Relaxed structures from a DFT study of the aqueous cleavage of the Si-O bond of Si(OSi(OH)3)2F-OSi(OH)3 (a cluster model of SiO2) by F⁻; 3 further explicit waters

They can include metastable forms and fragments. Learned potentials proposed many of the starting structures.

The reactants' complex (2 F, 15 H, 15 O and 4 Si atoms, charge -1, singlet), relaxed in B3LYP-D4 in a continuum of water:
36
pbc="F F F"
O -1.006 -2.782 -0.125
Si 0.544 -2.928 -0.642
O 0.673 -2.718 -2.242
O 1.128 -4.381 -0.195
O 1.479 -1.853 0.17
Si 1.669 -0.333 0.664
F 3.056 -0.293 1.466
O 1.796 0.669 -0.583
Si 1.42 1.927 -1.563
O 2.671 2.967 -1.688
O 1.031 1.359 -3.025
O 0.255 2.825 -0.845
O 0.511 0.107 1.689
Si -0.91 0.89 1.972
O -0.666 2.239 2.838
O -1.883 -0.076 2.832
O -1.534 1.328 0.517
F -0.495 -0.644 -3.136
O 0.762 4.139 1.564
O -1.594 -2.703 2.561
O -2.151 -0.599 -1.193
H -1.535 -2.018 -0.487
H 0.231 -1.909 -2.652
H 0.728 -5.183 -0.565
H 3.439 2.716 -2.222
H 0.422 0.554 -3.092
H -0.496 2.334 -0.423
H -0.158 2.983 2.415
H -1.775 -1.067 2.756
H -1.812 0.614 -0.126
H 0.367 5.024 1.585
H 0.653 3.829 0.637
H -1.363 -2.802 1.607
H -0.814 -3.017 3.043
H -3.07 -0.652 -1.497
H -1.575 -0.55 -2.016

The products' complex (2 F, 15 H, 15 O and 4 Si atoms, charge -1, singlet), relaxed in B3LYP-D4 in a continuum of water:
36
pbc="F F F"
O 0.322 -0.22 2.59
Si -1.254 -0.658 2.787
O -1.91 0.753 3.345
O -1.438 -1.862 3.887
O -1.916 -1.21 1.436
Si -1.941 -0.746 -0.233
F -2.043 -0.376 -1.967
O -1.836 0.879 0.074
Si -0.976 2.211 0.369
O 0.588 1.772 0.674
O -1.626 3.026 1.627
O -0.96 3.247 -0.888
O 1.166 -0.831 -2.597
Si 1.278 0.793 -2.765
O -0.263 1.354 -2.846
O 2.117 1.241 -4.098
O 2.112 1.5 -1.558
F -3.444 -1.377 -0.393
O 3.087 -2.043 -1.211
O 1.496 -2.106 1.057
O -0.573 -1.651 -0.552
H 1.928 -1.295 -2.142
H -2.84 0.737 3.617
H -1.121 -1.71 4.79
H 0.684 1.083 1.373
H -1.815 2.446 2.393
H -0.729 2.821 -1.742
H -0.989 0.723 -2.614
H 1.83 0.899 -4.957
H 1.653 1.582 -0.687
H 3.864 -1.475 -1.091
H 0.884 -0.91 2.148
H 2.647 -2.072 -0.327
H 1.472 -2.993 1.447
H -0.145 -1.488 -1.418
H 0.689 -2.043 0.473

An intermediate (2 F, 15 H, 15 O and 4 Si atoms, charge -1, singlet), relaxed in B3LYP-D4 in a continuum of water:
36
pbc="F F F"
O 2.47 -0.235 1.124
Si 2.607 0.786 -0.164
O 4.193 0.965 -0.568
O 2.056 2.265 0.285
O 1.905 0.166 -1.456
Si 0.431 -0.334 -2.201
F 1.18 -0.308 -3.662
O 0.364 -1.773 -1.377
Si -0.055 -2.556 -0.031
O -0.448 -4.114 -0.36
O 1.138 -2.542 1.074
O -1.401 -1.871 0.622
O -0.424 0.979 -1.68
Si -1.311 1.992 -0.805
O -2.86 1.498 -0.697
O -1.363 3.475 -1.501
O -0.647 2.182 0.688
F -1.004 -0.846 -3.106
O 1.392 0.569 3.407
O -1.129 0.177 2.394
O -3.03 -1.107 -1.413
H 2.137 0.132 1.993
H 4.8 1.279 0.118
H 1.102 2.315 0.53
H 0.232 -4.691 -0.738
H 1.691 -1.715 1.101
H -2.107 -1.626 -0.028
H -3.052 0.563 -0.955
H -0.552 4.004 -1.527
H -0.84 1.472 1.36
H 0.451 0.437 3.138
H 1.476 1.522 3.567
H -1.258 -0.61 1.805
H -1.927 0.242 2.94
H -2.397 -1.107 -2.171
H -3.822 -1.582 -1.707

A reactant or product on its own (1 F, 9 H, 12 O and 4 Si atoms, singlet), relaxed in B3LYP-D4 in a continuum of water:
26
pbc="F F F"
O 1.447 1.631 1.562
Si 2.224 1.327 0.147
O 2.985 -0.105 0.112
O 3.304 2.518 -0.088
O 1.029 1.376 -0.967
Si -0.309 0.701 -1.556
F -0.598 1.353 -2.981
O -1.577 1.007 -0.609
Si -2.195 1.024 0.904
O -2.295 -0.567 1.3
O -3.701 1.633 0.92
O -1.255 1.888 1.903
O -0.114 -0.884 -1.768
Si -0.033 -2.355 -1.057
O -1.381 -2.66 -0.209
O 0.19 -3.532 -2.154
O 1.323 -2.264 -0.135
H 1.941 1.616 2.397
H 2.442 -0.926 0.035
H 3.981 2.428 -0.775
H -2.549 -0.827 2.199
H -3.829 2.592 0.853
H -0.273 1.814 1.831
H -1.755 -1.947 0.363
H -0.559 -3.847 -2.684
H 1.557 -2.996 0.456
